Relaxed surfaces of AgLaO2 (R-3m)

Miller indices refer to the conventional cell with roughly a = 3.8 Å, c = 18.5 Å. A slab's termination, or an adsorbate's site, needn't be the most stable one. Unless it was free, the lattice is the bulk crystal's, which may come from another functional.

A (01-18) slab (7 Ag, 7 La and 14 O atoms), relaxed in r2SCAN:
28
Lattice="3.82 0 0 0 10.7556 0 0 0 27.4352" pbc="T T F"
O 0 1.273 7.923
La 1.91 2.63 8.228
O 0 4.13 8.448
Ag 1.91 6.969 8.881
O 1.91 8.973 9.628
La 0 10.544 9.694
Ag 0 5.327 10.027
O 1.91 1.285 10.168
O 0 6.552 11.654
Ag 1.91 2.504 11.815
La 1.91 8.106 11.947
O 0 9.558 12.006
O 1.91 3.771 13.429
La 0 5.28 13.718
Ag 0 10.657 13.718
O 1.91 6.788 14.007
O 0 1.001 15.429
La 1.91 2.453 15.488
Ag 1.91 8.056 15.621
O 0 4.007 15.782
O 1.91 9.274 17.267
Ag 0 5.232 17.408
La 0 0.015 17.741
O 1.91 1.586 17.807
Ag 1.91 3.591 18.554
O 0 6.429 18.987
La 1.91 7.929 19.207
O 0 9.286 19.512

A (01-15) slab (12 Ag, 12 La and 24 O atoms), relaxed in r2SCAN:
48
Lattice="7.64 0 0 1.91 8.2618 0 0 0 30.4223" pbc="T T F"
Ag 1.89 7.538 9.011
La 1.934 2.95 9.129
O 7.65 4.326 9.149
O 3.778 4.406 9.109
O 3.834 1.541 9.185
La 5.678 3.013 9.18
O 7.609 1.4 9.257
Ag 3.67 5.94 10.404
Ag 7.766 5.91 10.373
La 3.816 0.643 11.312
O 1.978 2.302 11.381
O 5.64 2.323 11.42
O 7.748 7.538 11.611
La 7.629 0.972 11.698
O 3.705 7.55 11.668
Ag 2.048 3.872 12.693
Ag 5.581 3.852 12.779
O 3.852 0.098 13.748
La 7.641 6.837 13.945
O 7.601 0.135 13.966
La 3.818 6.927 14.027
O 1.948 5.367 14.075
O 5.693 5.373 14.133
Ag 3.896 1.66 15.053
Ag 7.564 1.616 15.369
O 3.782 6.172 16.347
O 7.677 6.165 16.289
La 1.912 4.612 16.395
O 3.859 3.141 16.456
La 5.729 4.701 16.478
O 7.608 3.179 16.674
Ag 7.789 7.687 17.644
Ag 3.682 7.666 17.729
La 3.831 2.305 18.725
O 2.025 3.988 18.754
O 5.622 4.001 18.811
O 1.842 0.974 19.041
O 5.82 0.953 19.002
La 7.644 2.634 19.111
Ag 2.06 5.599 20.018
Ag 5.604 5.628 20.049
La 5.782 0.263 21.242
O 7.627 1.736 21.237
O 3.851 1.877 21.165
La 1.886 0.326 21.293
O 1.952 7.132 21.314
O 5.72 7.213 21.274
Ag 3.84 4 21.411

A (11-23) slab (14 Ag, 14 La and 28 O atoms), relaxed in r2SCAN:
56
Lattice="6.5361 0 0 2.2326 13.0432 0 0 0 28.4089" pbc="T T F"
O 4.901 8.971 8.031
La 4.839 11.283 8.258
O 3.626 0.251 8.476
Ag 6.534 7.883 8.751
Ag 7.791 13.024 8.9
O 3.208 12.649 9.223
O 1.601 6.843 9.527
La 2.267 1.777 9.705
La 3.345 8.304 9.738
O 3.38 3.695 10.122
O 4.672 10.462 10.367
Ag 5.3 3.389 10.66
Ag 6.587 9.992 10.874
O 0.738 3.14 11.071
O 2.033 9.678 11.193
La 2.01 5.222 11.266
La 3.157 11.772 11.56
O 3.577 7.123 11.711
O 2.305 0.729 11.764
Ag 4.223 0.439 12.394
Ag 5.479 6.874 12.398
O 6.125 0.11 13.016
O 7.39 6.58 13.021
La 0.956 2.125 13.3
La 2.262 8.517 13.303
O 2.379 4.053 13.524
O 3.477 10.646 13.678
Ag 4.303 3.738 14.204
Ag 5.42 10.26 14.204
O 7.362 9.874 14.731
O 6.228 3.424 14.885
La 1.114 5.352 15.109
La 8.577 12.003 15.106
O 1.217 0.897 15.388
O 2.482 7.367 15.393
Ag 3.128 0.603 16.011
Ag 4.384 7.038 16.015
O 6.302 6.748 16.645
O 5.03 0.354 16.697
La 7.682 8.748 16.849
La 6.597 2.255 17.143
O 2.27 10.842 17.216
O 1.333 4.337 17.338
Ag 4.252 10.528 17.535
Ag 3.307 4.088 17.749
O 6.168 10.058 18.041
O 5.227 3.782 18.287
La 6.34 5.7 18.704
La 7.495 12.216 18.671
O 0.47 0.634 18.882
O 7.631 7.872 19.186
Ag 3.049 7.496 19.509
Ag 4.306 12.637 19.658
O 4.981 7.226 19.933
La 6.001 9.238 20.151
O 5.939 11.549 20.378
